Relaxed structures from a DFT study of an N dangling bond (backed by two Si) near the interface of Si2N2O on Si(001)

They can include metastable forms and reference structures, such as a clean host or a free molecule. Learned potentials proposed many of the starting structures, and made any amorphous part.

A reaction's end (H9N50O25Si161, charge +1), relaxed in r2SCAN:
245
Lattice="11.5491 0 0 0 11.5491 0 -0.0578 0.2343 28.0609" pbc="T T T"
O 7.364 7.47 0.113
N 11.325 0.247 0.181
N 3.499 3.338 0.369
Si 9.49 3.925 0.722
Si 6.537 11.491 0.683
Si 1.381 0.339 0.901
Si 5.099 3.707 0.927
Si 5.901 7.63 0.877
Si 1.366 7.771 0.92
Si 9.699 0.107 0.995
Si 10.479 7.811 0.994
Si 2.074 4.029 1.149
Si 1.898 9.812 2.043
Si 5.814 1.816 2.107
Si 9.62 5.877 2.083
Si 5.966 9.646 2.102
Si 5.586 5.711 2.194
Si 9.524 2.072 2.252
Si 9.757 9.677 2.252
Si 1.671 2.091 2.418
Si 1.92 5.984 2.375
Si 7.644 5.812 3.449
Si 3.899 9.756 3.376
Si 3.808 1.918 3.484
Si 7.624 1.991 3.591
Si 11.47 5.773 3.6
Si 7.788 9.617 3.571
Si 0.092 9.747 3.616
Si 11.357 2.042 3.743
Si 3.826 5.927 3.694
Si 3.828 0.043 4.88
Si 3.832 3.878 4.868
Si 7.67 3.936 4.897
Si 7.681 7.701 4.911
Si 11.53 7.762 4.914
Si 3.865 7.896 4.912
Si 7.698 11.58 4.907
Si 11.508 0.074 5.009
Si 11.473 3.945 5.049
Si 5.756 0.056 6.249
Si 5.741 3.932 6.246
Si 1.924 0.066 6.287
Si 1.926 3.888 6.267
Si 9.539 3.93 6.336
Si 9.602 7.743 6.294
Si 1.921 7.778 6.263
Si 5.767 7.796 6.293
Si 9.576 11.59 6.331
Si 1.92 1.988 7.644
Si 5.758 2.002 7.602
Si 1.937 5.82 7.603
Si 5.732 5.836 7.63
Si 1.894 9.689 7.642
Si 9.578 1.988 7.662
Si 9.584 5.834 7.686
Si 5.761 9.717 7.652
Si 9.573 9.668 7.678
Si 3.845 2.01 8.985
Si 7.652 1.995 9.006
Si 11.528 1.988 8.988
Si 0.01 5.791 8.973
Si 3.819 5.808 9.003
Si 7.645 5.826 9.02
Si 3.826 9.698 9
Si 7.653 9.709 9.045
Si 11.528 9.678 9.008
Si 3.833 0.102 10.344
Si 0.004 7.711 10.312
Si 3.823 7.744 10.319
Si -0.019 11.627 10.35
Si 7.653 0.105 10.397
Si -0.005 3.888 10.386
Si 3.813 3.894 10.403
Si 7.654 3.892 10.4
Si 7.638 7.754 10.351
Si 9.61 7.718 11.622
Si 1.915 0.138 11.703
Si 9.608 3.877 11.743
Si 5.714 7.711 11.7
Si 1.918 7.751 11.682
Si 9.611 11.631 11.708
Si 1.893 3.888 11.803
Si 5.727 3.867 11.778
Si 5.715 11.642 11.754
Si 9.622 9.638 12.94
Si 9.569 5.843 13.035
Si 1.908 9.727 12.95
Si 5.691 9.652 12.991
Si 9.652 1.961 13.148
Si 5.732 5.8 13.104
Si 1.928 5.865 13.101
Si 1.907 1.972 13.23
Si 5.686 1.98 13.217
Si 7.67 9.503 14.204
Si 3.769 9.689 14.344
Si -0.002 9.814 14.27
Si 7.673 5.759 14.445
Si 11.487 5.997 14.356
Si 7.702 1.857 14.454
Si 3.845 5.797 14.513
Si -0.02 1.986 14.638
Si 3.783 1.972 14.709
Si 7.653 11.329 15.59
Si 7.58 7.71 15.745
Si 3.772 7.796 15.727
Si -0.015 7.987 15.663
Si 7.705 3.804 15.795
Si 0.099 4.157 15.755
Si 3.798 11.434 15.915
Si 11.446 11.477 15.941
Si 3.794 4 16.091
Si 9.548 8.225 16.886
Si 5.845 10.687 16.909
Si 9.736 3.971 17.011
Si 1.852 7.872 17.093
Si 5.641 8.174 17.075
Si 5.867 3.656 17.244
Si 9.368 11.117 17.157
Si 1.833 11.112 17.267
Si 1.801 4.648 17.354
O 9.27 0.984 18.012
N 1.655 6.311 18.047
N 1.906 9.449 17.988
N 9.101 9.588 18.05
H 9.741 5.261 18.082
H 10.094 3.126 18.157
N 6.088 2.192 18.269
O 5.33 7.27 18.446
O 1.457 3.506 18.497
N 1.931 0.667 18.613
N 6.323 4.697 18.614
Si 9.806 6.782 18.598
Si 6.16 0.495 18.738
N 8.263 7.197 19.164
Si 1.726 2.212 19.433
Si 5.514 5.977 19.434
Si 8.857 1.448 19.503
Si 6.662 3.267 19.503
Si 8.299 8.911 19.511
N 4.86 11.223 19.613
Si 3.321 0.357 19.721
Si 1.143 6.577 19.722
N 11.045 7.092 19.736
Si 1.673 9.474 19.696
N 7.5 0.484 19.893
N 8.27 3.026 19.948
O 6.811 9.412 19.948
N 3.38 2.068 19.956
N 4.119 5.139 20.003
H 7.933 6.742 20.013
O 0.093 9.695 20.032
O 10.142 1.17 20.446
N 2.117 7.932 20.358
N 2.531 10.643 20.621
Si 4.133 3.416 20.673
O 5.729 3.126 20.841
N 1.353 5.317 20.796
O 6.281 6.479 20.839
Si 10.868 8.483 20.787
Si 5.504 10.03 20.773
N 0.82 2.493 20.95
N 9.242 8.854 20.966
Si 3.016 5.475 21.26
N 4.735 8.597 21.442
Si 7.486 0.359 21.615
Si 10.855 2.072 21.602
Si 8.448 3.287 21.676
O 10.06 3.508 21.775
Si 1.354 3.903 21.806
Si 3.087 8.143 21.834
N 3.072 3.88 21.886
N 6.02 11.155 22.003
H 7.712 4.473 22.09
Si 5.913 7.457 22.121
O 0.001 8.276 22.237
Si 2.422 10.794 22.298
N 8.705 11.006 22.364
N 8.042 1.801 22.49
N 3.059 6.59 22.528
Si 8.679 9.325 22.517
O 3.607 0.214 22.717
N 7.172 8.487 22.758
O 1.069 11.434 22.852
N 2.611 9.277 23.01
Si 5.123 0.346 23.234
N 10.752 1.44 23.225
Si 9.134 0.745 23.431
N 5.165 2.058 23.39
N 0.808 4.275 23.441
H 6.048 2.548 23.461
N 5.385 6.396 23.472
H 6.801 8.788 23.661
Si 11.1 8.111 23.792
Si 0.812 1.097 23.905
O 7.948 6.07 23.863
N 10.54 6.526 23.937
N 9.723 9.149 23.946
N 2.194 2.141 23.969
Si 3.778 5.986 24.009
Si 3.87 2.622 24.317
Si 11.322 5.124 24.425
N 3.49 4.33 24.456
Si 6.531 5.975 24.619
Si 1.883 3.695 24.689
Si 2.208 9.385 24.67
Si 9.213 5.965 24.821
N 5.395 11.37 24.825
N 0.883 8.251 24.88
N 8.51 11.593 24.921
N 9.876 4.375 25.013
H 1.812 10.731 24.955
H 5.229 10.419 25.126
O 6.546 4.473 25.226
Si 9.189 10.062 25.309
N 3.214 6.811 25.414
O 0.559 0.722 25.463
O 6.439 7.121 25.779
O 3.461 9.319 25.769
N 0.684 5.544 25.871
Si 1.519 7 25.89
N 4.12 2.086 25.98
Si 5.409 0.981 26.087
O 8.058 9.213 26.127
N 6.851 1.968 26.159
O 8.924 6.711 26.235
N 9.788 1.762 26.331
N 1.624 3.247 26.35
O 10.399 10.512 26.305
Si 8.25 1.004 26.388
Si 9.757 3.458 26.446
Si 10.971 0.499 26.559
Si 6.867 3.636 26.607
Si 7.7 7.717 26.615
Si 3.559 7.957 26.669
Si 2.935 2.439 27.158
Si 0.794 4.435 27.268
N 8.364 3.905 27.364
N 2 7.673 27.41
O 5.442 11.657 27.469
O 5.772 4.255 27.581
H 10.024 8.188 27.642
N 10.781 4.01 27.696
O 4.729 8.028 27.742
O 2.405 1.016 27.795
N 8.138 0.301 28.015

A reaction's end (H9N50O25Si161, charge +1), relaxed in r2SCAN:
245
Lattice="11.5491 0 0 0 11.5491 0 -0.0578 0.2343 28.0609" pbc="T T T"
O 7.359 7.464 0.109
N 11.323 0.227 0.171
N 3.499 3.33 0.362
Si 9.489 3.907 0.718
Si 6.537 11.478 0.673
Si 1.379 0.329 0.896
Si 5.101 3.697 0.92
Si 5.895 7.624 0.872
Si 1.363 7.765 0.915
Si 9.698 0.095 0.988
Si 10.477 7.805 0.993
Si 2.074 4.02 1.145
Si 1.897 9.806 2.041
Si 5.814 1.808 2.102
Si 9.621 5.867 2.078
Si 5.964 9.641 2.1
Si 5.585 5.705 2.189
Si 9.524 2.06 2.251
Si 9.756 9.671 2.254
Si 1.669 2.083 2.414
Si 1.921 5.978 2.369
Si 7.644 5.813 3.446
Si 3.898 9.757 3.377
Si 3.807 1.917 3.482
Si 7.622 1.989 3.59
Si 11.471 5.774 3.6
Si 7.786 9.618 3.572
Si 0.092 9.748 3.618
Si 11.357 2.042 3.743
Si 3.826 5.928 3.691
Si 3.828 0.046 4.883
Si 3.832 3.881 4.867
Si 7.67 3.938 4.895
Si 7.681 7.703 4.912
Si 11.532 7.766 4.917
Si 3.866 7.897 4.913
Si 7.697 11.582 4.91
Si 11.51 0.076 5.013
Si 11.475 3.947 5.05
Si 5.742 3.941 6.246
Si 1.926 0.074 6.294
Si 5.755 0.064 6.255
Si 1.929 3.896 6.271
Si 9.539 3.938 6.336
Si 1.924 7.787 6.271
Si 5.768 7.806 6.298
Si 9.602 7.751 6.297
Si 9.576 11.598 6.334
Si 5.76 2.015 7.604
Si 1.94 5.83 7.611
Si 5.734 5.845 7.634
Si 1.924 1.999 7.651
Si 9.579 1.998 7.665
Si 9.585 5.843 7.688
Si 1.899 9.701 7.655
Si 5.76 9.728 7.662
Si 9.575 9.679 7.684
Si 3.85 2.029 8.993
Si 7.653 2.013 9.01
Si 11.529 2.006 8.992
Si 0.01 5.805 8.978
Si 3.824 5.823 9.013
Si 7.648 5.839 9.025
Si 3.83 9.719 9.021
Si 11.529 9.696 9.018
Si 7.655 9.726 9.053
Si 0.006 7.726 10.318
Si 3.828 7.758 10.336
Si -0.016 0.101 10.359
Si 3.843 0.133 10.365
Si 7.655 0.126 10.404
Si -0.007 3.905 10.394
Si 3.815 3.912 10.416
Si 7.657 3.908 10.409
Si 7.642 7.769 10.356
Si 9.613 7.735 11.629
Si 9.61 0.12 11.716
Si 1.917 0.183 11.714
Si 5.725 7.726 11.715
Si 1.917 7.766 11.692
Si 5.731 0.127 11.781
Si 1.889 3.912 11.813
Si 5.732 3.882 11.79
Si 9.608 3.899 11.757
Si 9.632 9.669 12.93
Si 1.924 9.759 12.934
Si 5.703 9.673 13.002
Si 5.741 5.811 13.119
Si 1.914 5.883 13.12
Si 9.573 5.866 13.05
Si 9.655 1.992 13.174
Si 1.891 2.014 13.259
Si 5.714 2.015 13.258
Si 7.691 9.55 14.212
Si 0.014 9.885 14.241
Si 3.772 9.708 14.344
Si 11.476 6.022 14.393
Si 7.732 1.931 14.522
Si 3.844 5.802 14.514
Si 7.681 5.753 14.466
Si 3.785 1.998 14.714
Si 11.514 2.068 14.685
Si -0.033 8.067 15.621
Si 7.663 11.372 15.609
Si 7.536 7.724 15.723
Si 3.735 7.805 15.716
Si 7.799 3.867 15.914
Si 0.001 4.218 15.856
Si 3.793 11.455 15.911
Si 11.455 11.526 15.93
Si 3.798 4.014 16.099
Si 9.483 8.336 16.825
Si 5.837 10.713 16.903
Si 1.817 7.883 17.086
Si 5.595 8.202 17.065
Si 5.88 3.676 17.244
Si 9.394 11.157 17.157
Si 9.737 4.3 17.349
Si 1.791 4.652 17.341
Si 1.829 11.118 17.262
H 10.254 7.063 17.377
O 9.295 1.017 18.016
N 1.645 6.32 18.039
N 1.899 9.454 17.982
N 9.137 9.583 18.045
N 6.08 2.208 18.281
H 10.129 3.223 18.274
O 5.376 7.259 18.438
O 1.483 3.511 18.5
H 7.539 6.741 18.516
N 1.925 0.665 18.61
N 6.328 4.717 18.632
Si 6.148 0.506 18.741
Si 9.785 6.339 18.706
N 8.322 7.167 18.989
Si 1.726 2.208 19.428
Si 8.853 1.459 19.503
Si 6.654 3.278 19.518
Si 5.488 5.969 19.463
Si 8.295 8.84 19.483
N 4.853 11.208 19.612
Si 3.309 0.339 19.721
Si 1.129 6.546 19.713
N 11 6.999 19.727
Si 1.649 9.452 19.686
N 7.5 0.475 19.877
O 6.809 9.37 19.896
N 3.374 2.048 19.964
N 8.252 3.023 19.976
N 4.093 5.128 19.998
O 0.057 9.621 19.997
N 2.094 7.909 20.349
O 10.131 1.163 20.45
N 2.5 10.625 20.606
Si 4.119 3.399 20.676
N 1.342 5.299 20.799
O 6.277 6.474 20.831
Si 10.84 8.405 20.755
Si 5.512 10 20.751
N 0.811 2.481 20.945
O 5.716 3.134 20.85
N 9.211 8.757 20.934
Si 3.001 5.459 21.264
N 4.727 8.579 21.424
Si 7.499 0.326 21.598
Si 10.85 2.059 21.603
Si 8.437 3.262 21.703
O 10.05 3.491 21.791
Si 1.345 3.885 21.808
Si 3.079 8.125 21.82
N 3.063 3.865 21.889
N 6.034 11.122 21.988
H 7.694 4.432 22.146
Si 5.912 7.437 22.109
O -0.022 8.227 22.207
Si 2.418 10.774 22.285
N 8.728 10.964 22.328
N 8.044 1.758 22.49
N 3.053 6.577 22.526
Si 8.675 9.281 22.491
N 7.154 8.484 22.742
O 3.616 11.736 22.683
O 1.072 11.415 22.85
N 2.603 9.258 22.997
Si 5.129 0.321 23.215
N 10.753 1.414 23.221
Si 9.142 0.702 23.416
N 5.167 2.033 23.378
N 0.805 4.251 23.445
H 6.049 2.522 23.451
N 5.38 6.379 23.467
H 6.754 8.851 23.608
Si 11.097 8.077 23.771
Si 0.814 1.077 23.902
O 7.945 6.066 23.861
N 10.536 6.496 23.933
N 9.721 9.115 23.923
N 2.199 2.118 23.962
Si 3.776 5.969 24.007
Si 3.874 2.601 24.308
N 3.493 4.309 24.448
Si 11.316 5.098 24.43
Si 6.527 5.96 24.615
Si 1.888 3.671 24.683
Si 2.202 9.361 24.657
Si 9.208 5.942 24.821
N 5.387 11.347 24.809
N 0.881 8.222 24.858
N 8.509 11.557 24.902
N 9.869 4.35 25.013
H 1.8 10.704 24.951
H 5.208 10.399 25.115
O 6.552 4.455 25.217
Si 9.193 10.028 25.291
N 3.209 6.786 25.415
O 0.566 0.705 25.461
O 3.461 9.296 25.749
O 6.431 7.097 25.783
N 0.671 5.53 25.876
Si 1.513 6.982 25.886
N 4.123 2.068 25.973
Si 5.409 0.96 26.073
N 6.853 1.944 26.139
O 8.064 9.185 26.115
O 8.919 6.684 26.238
N 9.787 1.733 26.314
N 1.627 3.233 26.344
O 10.405 10.486 26.283
Si 8.25 0.975 26.369
Si 9.755 3.428 26.443
Si 10.971 0.473 26.549
Si 6.868 3.613 26.596
Si 7.697 7.695 26.611
Si 3.554 7.942 26.662
Si 2.939 2.427 27.153
Si 0.791 4.416 27.265
N 8.362 3.875 27.362
N 1.991 7.668 27.4
O 5.444 11.639 27.457
O 5.773 4.232 27.571
H 10.018 8.184 27.641
N 10.78 3.978 27.693
O 4.721 8.021 27.738
O 2.406 1.006 27.793
N 8.138 0.283 28.004

A reaction's end (H9N50O25Si161, charge +1), relaxed in r2SCAN:
245
Lattice="11.5491 0 0 0 11.5491 0 -0.0578 0.2343 28.0609" pbc="T T T"
O 7.387 7.465 0.11
N 11.347 0.222 0.175
N 3.526 3.326 0.371
Si 9.512 3.899 0.721
Si 6.563 11.472 0.676
Si 1.401 0.325 0.906
Si 5.129 3.693 0.924
Si 5.927 7.625 0.88
Si 1.384 7.761 0.918
Si 9.719 0.089 0.989
Si 10.493 7.802 1
Si 2.099 4.014 1.154
Si 5.832 1.802 2.108
Si 9.632 5.862 2.082
Si 5.983 9.64 2.108
Si 1.911 9.802 2.051
Si 5.603 5.703 2.192
Si 9.536 2.055 2.256
Si 9.769 9.669 2.26
Si 1.684 2.08 2.423
Si 1.933 5.974 2.376
Si 3.912 9.756 3.384
Si 3.821 1.915 3.49
Si 7.654 5.809 3.457
Si 7.634 1.987 3.6
Si 11.479 5.775 3.603
Si 7.798 9.62 3.583
Si 0.102 9.748 3.625
Si 11.367 2.043 3.748
Si 3.84 5.926 3.695
Si 3.832 0.046 4.891
Si 3.836 3.881 4.875
Si 7.666 3.934 4.911
Si 7.683 7.703 4.92
Si 11.533 7.767 4.922
Si 3.87 7.896 4.919
Si 7.698 11.584 4.924
Si 11.511 0.077 5.02
Si 11.472 3.949 5.055
Si 1.926 0.078 6.3
Si 5.753 0.065 6.27
Si 9.576 0.052 6.345
Si 1.925 3.903 6.272
Si 5.734 3.935 6.27
Si 9.537 3.939 6.347
Si 1.923 7.792 6.272
Si 5.766 7.806 6.308
Si 9.601 7.753 6.303
Si 5.737 2.007 7.637
Si 1.928 5.838 7.613
Si 5.721 5.849 7.649
Si 1.908 2.008 7.652
Si 9.568 2.001 7.678
Si 9.575 5.847 7.696
Si 1.891 9.704 7.657
Si 5.75 9.728 7.676
Si 9.565 9.68 7.69
Si 3.809 2.027 9.021
Si 7.643 2.014 9.028
Si 11.52 2.012 9.001
Si 0 5.815 8.984
Si 3.802 5.835 9.022
Si 7.637 5.845 9.035
Si 3.813 9.721 9.031
Si 11.519 9.7 9.019
Si 7.646 9.729 9.063
Si -0.012 7.737 10.325
Si 3.778 0.121 10.393
Si 7.639 0.124 10.421
Si 11.512 0.101 10.362
Si -0.021 3.915 10.396
Si 3.787 3.929 10.426
Si 7.64 3.917 10.42
Si 3.798 7.768 10.352
Si 7.624 7.774 10.37
Si 9.598 7.75 11.639
Si 9.606 0.122 11.73
Si 5.698 7.745 11.721
Si 1.884 7.77 11.717
Si 1.848 0.123 11.777
Si 5.687 0.163 11.762
Si 1.863 3.916 11.827
Si 5.706 3.917 11.794
Si 9.597 3.914 11.759
Si 5.624 9.718 12.964
Si 9.602 9.674 12.956
Si 5.716 5.84 13.139
Si 1.876 5.891 13.139
Si 9.563 5.882 13.054
Si 1.796 9.698 13.057
Si 1.873 2.002 13.25
Si 5.687 2.048 13.246
Si 9.648 2.005 13.169
Si 7.613 9.676 14.14
Si 11.445 6.003 14.431
Si 3.726 9.712 14.353
Si 11.419 9.732 14.441
Si 7.714 2.008 14.494
Si 3.803 5.801 14.525
Si 7.68 5.838 14.463
Si 3.761 1.986 14.703
Si 11.515 2.034 14.673
Si 7.431 7.89 15.617
Si 7.621 11.468 15.574
Si 3.694 7.821 15.728
Si 0.061 4.169 15.833
Si 7.811 3.937 15.894
Si 11.304 7.875 15.916
Si 3.775 11.461 15.915
Si 11.44 11.531 15.963
Si 3.805 3.968 16.094
H 5.416 5.787 16.415
H 6.153 5.912 16.502
Si 5.828 10.759 16.907
Si 1.793 7.863 17.11
Si 5.559 8.268 17.078
Si 9.147 8.361 17.067
Si 9.359 11.325 17.122
Si 5.914 3.668 17.262
Si 9.789 4.384 17.27
Si 1.836 4.629 17.346
Si 1.828 11.117 17.283
O 9.279 1.196 17.973
N 1.909 9.447 17.991
N 9.06 9.844 18.046
N 1.733 6.286 18.06
N 6.13 2.217 18.304
H 10.13 3.457 18.365
O 1.499 3.505 18.51
O 5.411 7.323 18.457
N 8.617 7.465 18.546
N 1.962 0.666 18.626
N 6.368 4.715 18.641
Si 9.913 6.403 18.631
Si 6.19 0.521 18.756
Si 1.769 2.21 19.441
Si 8.886 1.514 19.504
Si 6.696 3.295 19.538
Si 5.595 6.019 19.451
Si 8.383 8.964 19.456
N 4.901 11.216 19.637
Si 3.355 0.345 19.729
Si 1.228 6.524 19.724
N 11.095 6.978 19.7
Si 1.686 9.448 19.698
N 7.559 0.491 19.875
O 6.875 9.382 19.918
N 3.424 2.063 19.96
N 8.291 3.058 20.011
N 4.2 5.169 20.049
O 0.088 9.604 20.01
O 10.182 1.193 20.423
N 2.153 7.91 20.359
N 2.54 10.626 20.609
Si 4.182 3.411 20.682
N 1.419 5.292 20.82
O 6.431 6.525 20.799
Si 10.886 8.374 20.753
Si 5.568 10 20.762
O 5.769 3.121 20.874
N 9.243 8.698 20.926
N 0.867 2.483 20.964
Si 3.079 5.463 21.293
N 4.788 8.569 21.431
Si 7.56 0.321 21.593
Si 10.896 2.066 21.604
Si 8.481 3.263 21.736
O 10.096 3.493 21.812
Si 1.413 3.88 21.826
Si 3.138 8.125 21.833
N 3.132 3.864 21.905
N 6.097 11.12 21.999
Si 5.99 7.435 22.102
H 7.736 4.418 22.211
O 0.018 8.182 22.202
Si 2.472 10.777 22.287
N 8.799 10.951 22.304
N 8.1 1.744 22.497
Si 8.73 9.27 22.488
N 3.093 6.584 22.553
O 3.674 0.194 22.666
N 7.213 8.483 22.76
O 1.127 11.413 22.859
N 2.657 9.264 23.002
Si 5.182 0.321 23.217
N 10.803 1.405 23.217
Si 9.198 0.686 23.411
N 5.219 2.031 23.398
H 6.099 2.525 23.468
N 0.858 4.25 23.455
N 5.435 6.363 23.45
H 6.815 8.846 23.627
Si 11.144 8.059 23.773
Si 0.861 1.076 23.907
O 7.994 6.059 23.87
N 10.576 6.485 23.948
N 9.778 9.109 23.918
N 2.246 2.117 23.97
Si 3.828 5.97 24.019
Si 3.92 2.6 24.319
Si 11.36 5.087 24.438
N 3.54 4.309 24.465
Si 6.572 5.948 24.612
Si 1.935 3.67 24.698
Si 2.241 9.357 24.66
Si 9.251 5.929 24.835
N 5.417 11.337 24.813
N 0.931 8.207 24.854
N 8.551 11.54 24.892
N 9.913 4.337 25.02
H 1.822 10.692 24.962
H 5.226 10.39 25.114
O 6.59 4.444 25.217
Si 9.239 10.014 25.287
N 3.259 6.782 25.431
O 0.602 0.705 25.465
O 6.467 7.085 25.782
O 3.496 9.295 25.755
N 0.713 5.522 25.886
Si 1.558 6.972 25.892
N 4.156 2.061 25.985
Si 5.439 0.95 26.077
N 6.885 1.93 26.136
O 8.108 9.168 26.105
N 9.817 1.72 26.312
O 8.953 6.667 26.253
O 10.447 10.476 26.283
Si 8.281 0.96 26.363
N 1.659 3.224 26.353
Si 9.788 3.414 26.449
Si 11.006 0.466 26.551
Si 6.899 3.599 26.597
Si 7.73 7.684 26.613
Si 3.589 7.945 26.673
Si 2.97 2.419 27.164
Si 0.821 4.406 27.274
N 8.393 3.863 27.362
N 2.024 7.668 27.406
O 5.471 11.629 27.46
O 5.803 4.215 27.573
H 10.035 8.188 27.649
N 10.81 3.966 27.702
O 4.756 8.029 27.746
O 2.434 1 27.806
N 8.165 0.272 28

A reaction's end (H9N50O25Si161, charge +1), relaxed in HSE06:
245
Lattice="11.5491 0 0 0 11.5491 0 -0.0578 0.2343 28.0609" pbc="T T T"
O 7.345 7.477 0.1
N 11.325 0.224 0.166
N 3.506 3.321 0.372
Si 9.502 3.906 0.727
Si 6.545 11.492 0.675
Si 1.378 0.326 0.895
Si 5.102 3.69 0.938
Si 5.886 7.629 0.866
Si 1.36 7.757 0.915
Si 9.703 0.098 0.982
Si 10.474 7.803 1.012
Si 2.082 4.013 1.148
Si 1.891 9.802 2.043
Si 5.82 1.806 2.122
Si 9.624 5.863 2.093
Si 5.962 9.647 2.096
Si 5.584 5.709 2.193
Si 9.531 2.058 2.255
Si 9.756 9.678 2.258
Si 1.672 2.078 2.415
Si 1.921 5.974 2.371
Si 3.896 9.759 3.376
Si 3.808 1.913 3.488
Si 7.643 5.813 3.452
Si 7.631 1.991 3.599
Si 11.474 5.772 3.605
Si 7.783 9.62 3.571
Si 0.091 9.747 3.621
Si 11.362 2.041 3.749
Si 3.826 5.93 3.695
Si 3.827 0.044 4.887
Si 3.833 3.88 4.867
Si 7.673 3.94 4.901
Si 7.681 7.705 4.914
Si 11.532 7.765 4.919
Si 3.864 7.901 4.914
Si 7.698 11.581 4.913
Si 11.513 0.075 5.017
Si 11.478 3.946 5.056
Si 5.742 3.941 6.247
Si 1.926 0.073 6.299
Si 5.755 0.064 6.256
Si 1.932 3.896 6.274
Si 9.541 3.939 6.341
Si 1.923 7.789 6.272
Si 5.767 7.806 6.298
Si 9.602 7.752 6.298
Si 9.577 11.597 6.337
Si 5.759 2.015 7.606
Si 1.941 5.831 7.611
Si 5.733 5.846 7.634
Si 1.924 1.998 7.654
Si 9.579 1.998 7.667
Si 9.585 5.844 7.691
Si 1.898 9.701 7.658
Si 5.76 9.728 7.663
Si 9.575 9.678 7.686
Si 3.85 2.03 8.994
Si 7.652 2.013 9.011
Si 11.528 2.006 8.993
Si 0.011 5.805 8.979
Si 3.824 5.824 9.014
Si 7.646 5.839 9.026
Si 3.829 9.719 9.021
Si 11.528 9.696 9.02
Si 7.655 9.727 9.053
Si 0.005 7.726 10.318
Si 3.827 7.76 10.335
Si -0.017 0.1 10.36
Si 3.843 0.133 10.364
Si 7.654 0.126 10.404
Si -0.008 3.905 10.394
Si 3.813 3.913 10.416
Si 7.656 3.908 10.41
Si 7.64 7.77 10.356
Si 9.612 7.735 11.628
Si 9.609 0.12 11.716
Si 1.917 0.184 11.712
Si 5.723 7.729 11.714
Si 1.916 7.765 11.691
Si 5.729 0.128 11.781
Si 1.888 3.912 11.814
Si 5.729 3.883 11.79
Si 9.607 3.898 11.756
Si 9.632 9.668 12.93
Si 1.925 9.759 12.932
Si 9.571 5.866 13.049
Si 5.701 9.675 13.002
Si 5.737 5.815 13.115
Si 1.911 5.883 13.12
Si 9.654 1.991 13.173
Si 1.889 2.012 13.258
Si 5.711 2.015 13.256
Si 7.69 9.552 14.21
Si 0.015 9.887 14.238
Si 3.77 9.706 14.344
Si 11.474 6.024 14.393
Si 7.729 1.933 14.518
Si 3.842 5.802 14.511
Si 7.676 5.757 14.46
Si 3.782 1.995 14.712
Si 11.514 2.066 14.683
Si 11.51 8.071 15.62
Si 7.66 11.372 15.607
Si 7.532 7.728 15.717
Si 3.729 7.804 15.716
Si 7.79 3.873 15.905
Si -0.002 4.217 15.852
Si 3.789 11.45 15.911
Si 11.455 11.523 15.93
Si 3.794 4.013 16.092
Si 9.475 8.342 16.826
Si 5.835 10.707 16.902
Si 1.81 7.881 17.089
Si 5.594 8.199 17.059
Si 5.877 3.67 17.245
Si 9.393 11.16 17.153
Si 9.724 4.311 17.333
Si 1.788 4.649 17.339
Si 1.83 11.112 17.269
H 10.273 7.077 17.369
O 9.295 1.011 18.02
N 1.641 6.317 18.036
N 1.896 9.45 17.985
N 9.137 9.591 18.039
N 6.078 2.204 18.278
H 10.095 3.235 18.264
O 5.384 7.246 18.424
O 1.489 3.499 18.489
H 7.535 6.757 18.516
N 1.933 0.658 18.616
N 6.324 4.706 18.629
Si 6.147 0.503 18.742
Si 9.785 6.352 18.689
N 8.326 7.185 18.968
Si 1.73 2.206 19.43
Si 8.85 1.456 19.504
Si 6.651 3.269 19.516
Si 5.488 5.961 19.456
Si 8.299 8.852 19.476
N 4.855 11.207 19.612
Si 3.311 0.334 19.724
Si 1.128 6.543 19.711
N 10.999 6.993 19.721
Si 1.653 9.447 19.689
N 7.496 0.477 19.878
O 6.814 9.379 19.894
N 3.374 2.044 19.969
N 8.251 3.019 19.97
N 4.093 5.119 19.992
O 0.066 9.613 20.005
N 2.097 7.902 20.346
O 10.128 1.164 20.449
N 2.511 10.616 20.611
Si 4.119 3.399 20.672
O 5.714 3.13 20.846
N 1.348 5.295 20.795
O 6.265 6.473 20.824
Si 10.842 8.396 20.751
Si 5.518 10.006 20.754
N 0.811 2.483 20.941
N 9.216 8.764 20.925
Si 3.004 5.459 21.258
N 4.73 8.584 21.424
Si 7.5 0.327 21.597
Si 10.849 2.059 21.599
Si 8.438 3.255 21.695
O 10.049 3.486 21.784
Si 1.349 3.882 21.809
Si 3.083 8.127 21.813
N 3.066 3.867 21.887
N 6.034 11.128 21.992
H 7.696 4.425 22.139
Si 5.91 7.436 22.104
O -0.035 8.204 22.205
Si 2.423 10.769 22.291
N 8.724 10.963 22.328
N 8.05 1.754 22.484
N 3.07 6.577 22.515
Si 8.676 9.281 22.483
N 7.157 8.479 22.731
O 3.621 11.721 22.705
O 1.083 11.427 22.845
N 2.593 9.249 22.993
Si 5.133 0.322 23.224
N 10.756 1.411 23.213
Si 9.147 0.702 23.409
N 5.163 2.033 23.384
H 6.042 2.527 23.444
N 0.802 4.252 23.442
N 5.385 6.383 23.469
H 6.76 8.843 23.596
Si 11.088 8.069 23.769
Si 0.817 1.084 23.897
O 7.947 6.056 23.867
N 9.72 9.117 23.915
N 2.195 2.132 23.963
Si 3.779 5.972 24
N 10.53 6.493 23.951
Si 3.867 2.604 24.309
N 3.491 4.316 24.446
Si 11.314 5.093 24.43
Si 6.53 5.973 24.621
Si 1.886 3.686 24.69
Si 2.188 9.347 24.653
Si 9.204 5.936 24.834
N 5.399 11.355 24.819
N 0.873 8.207 24.854
H 1.763 10.685 24.937
N 8.521 11.567 24.901
N 9.872 4.352 25.025
H 5.19 10.417 25.132
O 6.554 4.482 25.25
Si 9.2 10.036 25.283
N 3.207 6.797 25.405
O 0.566 0.706 25.453
O 6.435 7.127 25.768
O 3.441 9.3 25.751
N 0.696 5.506 25.862
Si 1.514 6.972 25.878
N 4.125 2.075 25.972
Si 5.419 0.978 26.072
N 6.865 1.956 26.138
O 8.081 9.192 26.114
O 8.908 6.684 26.244
N 9.795 1.736 26.318
N 1.636 3.227 26.348
O 10.41 10.491 26.274
Si 8.258 0.982 26.371
Si 10.975 0.475 26.543
Si 9.763 3.43 26.454
Si 6.88 3.619 26.611
Si 7.697 7.708 26.607
Si 3.541 7.946 26.659
Si 2.944 2.425 27.157
Si 0.802 4.407 27.265
N 8.376 3.873 27.376
N 1.982 7.658 27.396
O 5.454 11.668 27.462
O 5.791 4.215 27.602
N 10.79 3.983 27.699
O 4.705 8.016 27.738
H 10.01 8.172 27.662
O 2.407 1.007 27.799
N 8.144 0.293 28.004
